Relaxed structures: F-43m GaP(110) on Fd-3m Ag2MoO4(110)

3 cells of GaP(110) on 1 of Ag2MoO4(110), with [1-1-2] along [1-10]; the film is strained by −1.8% and −1.8% in the plane and +1.1% along its normal. The learned potential PET-MAD placed the film on the substrate, for up to three pairs of terminations. DFT then relaxed up to 6 Å on each side of the interface, with the rest of the substrate held and the rest of the film rigid, and the same atoms of each slab alone.

The interface (24 Ag, 30 Ga, 12 Mo, 48 O and 30 P atoms), relaxed in r2SCAN+rVV10:
144
Lattice="6.5335 0 0 0 9.2398 0 0 0 51.84" pbc="T T F"
O 3.537 0.597 6.519
O 6.444 1.494 6.555
Ag 0.499 8.697 6.846
O 2.169 7.411 7.231
O 5.073 7.754 7.743
Mo 3.467 8.62 7.699
Ag 1.746 5.443 7.956
Ag 4.962 5.599 8.035
Mo 6.421 2.376 8.057
O 4.995 3.45 8.089
O 1.385 3.336 8.192
O 3.138 0.175 9.245
O 6.346 1.226 9.436
Ag 3.24 3.157 9.648
Ag 0.044 8.08 9.707
O 3.298 6.015 9.839
O 0.1 5.686 9.873
Ag 1.703 1.15 11.126
Ag 4.725 1.185 11.199
O 5.084 3.622 11.203
O 1.455 3.544 11.28
Mo 0.025 4.615 11.278
Mo 3.267 6.988 11.303
O 1.788 7.989 11.343
O 4.724 8.011 11.352
O 0 5.648 12.716
O 3.267 5.902 12.716
Ag 3.267 3.465 12.895
Ag 0 8.085 12.895
O 3.267 1.028 13.074
O 0 1.282 13.074
Mo 3.267 0 14.528
Mo 0 2.31 14.528
O 1.454 3.338 14.528
O 5.079 3.338 14.528
Ag 1.633 5.775 14.528
Ag 4.9 5.775 14.528
O 1.813 8.212 14.528
O 4.721 8.212 14.528
O 3.267 1.028 15.982
O 0 1.282 15.982
Ag 3.267 3.465 16.162
Ag 0 8.085 16.162
O 0 5.648 16.341
O 3.267 5.902 16.341
Ag 1.633 1.155 17.795
Ag 4.9 1.155 17.795
O 1.454 3.592 17.795
O 5.079 3.592 17.795
Mo 0 4.62 17.795
Mo 3.267 6.93 17.795
O 1.813 7.958 17.795
O 4.721 7.958 17.795
O 0 5.648 19.249
O 3.267 5.902 19.249
Ag 3.267 3.465 19.428
Ag 0 8.085 19.428
O 3.267 1.028 19.608
O 0 1.282 19.608
Mo 0.02 2.35 21.029
O 1.444 3.42 20.965
O 5.112 3.417 21.042
Mo 3.258 0.02 21.075
Ag 4.884 5.843 21.104
O 1.822 8.193 21.079
O 4.706 8.206 21.09
Ag 1.701 5.819 21.165
O 3.271 1.122 22.441
O 0.024 1.342 22.459
Ag 3.39 3.691 22.482
Ag 6.48 8.118 22.711
O 6.468 5.632 22.989
O 3.012 5.884 23.744
O 1.55 3.347 23.843
O 1.742 8.465 24.12
Mo 0.155 4.382 24.225
O 4.604 8.282 24.208
O 5.236 3.373 24.272
Ag 4.865 1.211 24.362
Mo 3.089 7.446 24.599
Ag 1.852 1.404 25.059
Ag 3.077 4.196 25.58
O 0.49 5.021 25.855
O 2.982 7.244 26.369
P 2.208 1.206 27.436
P 6.329 7.675 27.411
P 4.314 4.335 27.578
Ga 6.382 5.399 27.663
Ga 2.024 8.131 27.796
Ga 4.212 2.119 28.039
Ga 1.135 2.059 29.426
P 1.052 4.387 29.449
Ga 3.257 5.102 29.543
Ga 5.491 8.126 29.51
P 5.517 1.208 29.649
P 3.273 7.416 29.612
P 2.175 1.289 31.434
Ga 4.374 2.038 31.529
P 4.353 4.351 31.483
Ga 0.031 5.087 31.469
P 0.001 7.411 31.491
Ga 2.189 8.19 31.512
P 5.454 1.262 33.43
Ga 1.117 2.019 33.43
P 1.098 4.342 33.43
Ga 3.294 5.099 33.43
P 3.276 7.422 33.43
Ga 5.472 8.179 33.43
P 2.187 1.262 35.373
Ga 4.383 2.019 35.373
P 4.365 4.342 35.373
Ga 0.028 5.099 35.373
P 0.009 7.422 35.373
Ga 2.205 8.179 35.373
P 5.454 1.262 37.317
Ga 1.117 2.019 37.317
P 1.098 4.342 37.317
Ga 3.294 5.099 37.317
P 3.276 7.422 37.317
Ga 5.472 8.179 37.317
P 2.187 1.262 39.26
Ga 4.383 2.019 39.26
P 4.365 4.342 39.26
Ga 0.028 5.099 39.26
P 0.009 7.422 39.26
Ga 2.205 8.179 39.26
P 5.433 1.277 41.219
Ga 1.102 2.031 41.174
P 1.078 4.357 41.219
Ga 3.28 5.111 41.174
P 3.256 7.437 41.219
Ga 5.458 8.191 41.174
P 2.187 1.266 43.115
P 4.364 4.346 43.115
P 0.009 7.426 43.115
Ga 4.388 2.021 43.221
Ga 0.032 5.101 43.221
Ga 2.21 8.181 43.221
Ga 0.804 2.242 44.691
Ga 2.982 5.322 44.691
Ga 5.159 8.402 44.691
P 5.311 1.365 45.31
P 0.956 4.445 45.31
P 3.134 7.525 45.31

The strained slab of F-43m GaP(110) alone (30 Ga and 30 P atoms), relaxed in r2SCAN+rVV10:
60
Lattice="6.5335 0 0 0 9.2398 0 0 0 32" pbc="T T F"
P 2.041 1.374 7.035
P 4.218 4.453 7.036
P 6.398 7.533 7.036
Ga 4.067 2.25 7.653
Ga 6.245 5.33 7.653
Ga 1.89 8.411 7.654
Ga 1.117 2.029 9.123
Ga 3.295 5.109 9.124
Ga 5.473 8.188 9.123
P 5.451 1.274 9.225
P 1.094 4.355 9.226
P 3.272 7.434 9.226
P 2.166 1.286 11.124
P 4.344 4.365 11.125
P 6.522 7.445 11.124
Ga 4.37 2.039 11.169
Ga 0.013 5.119 11.169
Ga 2.192 8.199 11.169
P 5.453 1.27 13.084
Ga 1.116 2.027 13.084
P 1.098 4.35 13.084
Ga 3.294 5.107 13.084
P 3.276 7.43 13.084
Ga 5.471 8.187 13.084
P 2.187 1.27 15.028
Ga 4.383 2.027 15.027
P 4.364 4.35 15.028
Ga 0.027 5.107 15.027
P 0.009 7.43 15.028
Ga 2.205 8.187 15.027
P 5.453 1.27 16.971
Ga 1.116 2.027 16.971
P 1.098 4.35 16.971
Ga 3.294 5.107 16.971
P 3.276 7.43 16.971
Ga 5.471 8.187 16.971
P 2.187 1.27 18.915
Ga 4.383 2.027 18.914
P 4.364 4.35 18.915
Ga 0.027 5.107 18.914
P 0.009 7.43 18.915
Ga 2.205 8.187 18.914
Ga 1.101 2.039 20.828
Ga 3.279 5.119 20.828
Ga 5.457 8.199 20.828
P 5.433 1.285 20.873
P 1.077 4.365 20.873
P 3.255 7.445 20.873
P 2.186 1.274 22.77
P 4.364 4.354 22.77
P 0.008 7.434 22.77
Ga 4.387 2.029 22.875
Ga 0.031 5.109 22.875
Ga 2.209 8.188 22.875
Ga 0.803 2.25 24.345
Ga 2.981 5.33 24.345
Ga 5.159 8.41 24.345
P 5.311 1.373 24.965
P 0.955 4.453 24.965
P 3.133 7.533 24.965
